Relaxed structures: P213 RuSi(100) on Fd-3m Ge(111)

3 cells of RuSi(100) on 5 of Ge(111), with [011] along [1-21]; the film is strained by +4.2% and +0.3% in the plane and −2.3% along its normal. The learned potential PET-MAD placed the film on the substrate, for up to three pairs of terminations. DFT then relaxed up to 6 Å on each side of the interface, with the rest of the substrate held and the rest of the film rigid, and the same atoms of each slab alone.

The strained slab of P213 RuSi(100) alone (60 Ru and 60 Si atoms), relaxed in r2SCAN+rVV10:
120
Lattice="0 6.9296 0 -10.002 -3.4648 0 0 0 34.56" pbc="T T F"
Ru -9.481 -1.891 6.602
Ru -6.147 1.573 6.602
Ru -2.813 5.038 6.602
Si -3.891 0.324 6.666
Si -7.225 3.789 6.666
Si -0.557 3.789 6.666
Si -7.879 -0.11 7.301
Si -1.211 -0.11 7.301
Si -4.545 3.355 7.301
Ru -5.524 -1.309 7.503
Ru -8.858 2.156 7.503
Ru -2.19 2.156 7.503
Ru -7.872 -2.192 8.788
Ru -4.537 1.272 8.788
Si -6.83 2.21 8.792
Si -0.162 2.21 8.792
Ru -1.204 4.737 8.788
Si -3.496 5.675 8.792
Si -6.218 -0.703 9.676
Si -9.552 2.762 9.676
Si -2.884 2.762 9.676
Ru -8.711 0.405 9.804
Ru -2.043 0.405 9.804
Ru -5.377 3.87 9.804
Ru -9.608 -2.14 10.987
Ru -6.274 1.324 10.987
Ru -2.94 4.789 10.987
Si -4.01 0.427 11.116
Si -7.344 3.892 11.116
Si -0.676 3.892 11.116
Si -7.926 -0.142 11.97
Si -1.258 -0.142 11.97
Si -4.592 3.323 11.97
Ru -5.442 -1.265 12.083
Ru -8.776 2.2 12.083
Ru -2.108 2.2 12.083
Ru -7.898 -2.162 13.278
Ru -4.564 1.303 13.278
Ru -1.23 4.767 13.278
Si -6.819 2.184 13.42
Si -0.151 2.184 13.42
Si -3.485 5.649 13.42
Si -6.244 -0.698 14.264
Si -9.578 2.766 14.264
Si -2.909 2.766 14.264
Ru -8.726 0.426 14.38
Ru -2.058 0.426 14.38
Ru -5.392 3.891 14.38
Ru -9.601 -2.146 15.575
Ru -6.267 1.318 15.575
Ru -2.933 4.783 15.575
Si -4.011 0.438 15.713
Si -7.345 3.903 15.713
Si -0.677 3.903 15.713
Si -7.926 -0.142 16.564
Si -1.258 -0.142 16.564
Si -4.592 3.323 16.564
Ru -5.442 -1.265 16.676
Ru -8.776 2.2 16.676
Ru -2.108 2.2 16.676
Ru -7.898 -2.162 17.871
Ru -4.564 1.303 17.871
Ru -1.23 4.767 17.871
Si -6.819 2.184 18.013
Si -0.151 2.184 18.013
Si -3.485 5.649 18.013
Si -6.244 -0.698 18.858
Si -9.578 2.766 18.858
Si -2.909 2.766 18.858
Ru -8.726 0.426 18.973
Ru -2.058 0.426 18.973
Ru -5.392 3.891 18.973
Ru -9.601 -2.146 20.168
Ru -6.267 1.318 20.168
Ru -2.933 4.783 20.168
Si -4.011 0.438 20.307
Si -7.345 3.903 20.307
Si -0.677 3.903 20.307
Si -7.926 -0.142 21.157
Si -1.258 -0.142 21.157
Si -4.592 3.323 21.157
Ru -5.442 -1.265 21.27
Ru -8.776 2.2 21.27
Ru -2.108 2.2 21.27
Ru -7.898 -2.162 22.464
Ru -4.564 1.303 22.464
Ru -1.23 4.767 22.464
Si -6.819 2.184 22.606
Si -0.151 2.184 22.606
Si -3.485 5.649 22.606
Si -6.247 -0.691 23.436
Si -9.581 2.774 23.436
Si -2.913 2.774 23.436
Ru -8.717 0.411 23.569
Ru -2.049 0.411 23.569
Ru -5.383 3.876 23.569
Ru -9.599 -2.131 24.755
Ru -6.265 1.334 24.755
Ru -2.931 4.798 24.755
Si -4.013 0.472 24.892
Si -7.347 3.937 24.892
Si -0.679 3.937 24.892
Ru -5.467 -1.226 25.751
Si -7.895 -0.179 25.754
Si -1.227 -0.179 25.754
Ru -8.801 2.239 25.751
Ru -2.133 2.238 25.751
Si -4.561 3.286 25.754
Ru -7.942 -2.277 27.08
Ru -4.608 1.188 27.08
Ru -1.274 4.653 27.08
Si -3.47 -1.183 27.218
Si -6.803 2.282 27.218
Si -0.136 2.282 27.218
Si -6.291 -0.655 27.911
Ru -8.453 0.531 27.915
Ru -1.785 0.531 27.915
Si -9.625 2.81 27.911
Si -2.957 2.81 27.911
Ru -5.119 3.996 27.915
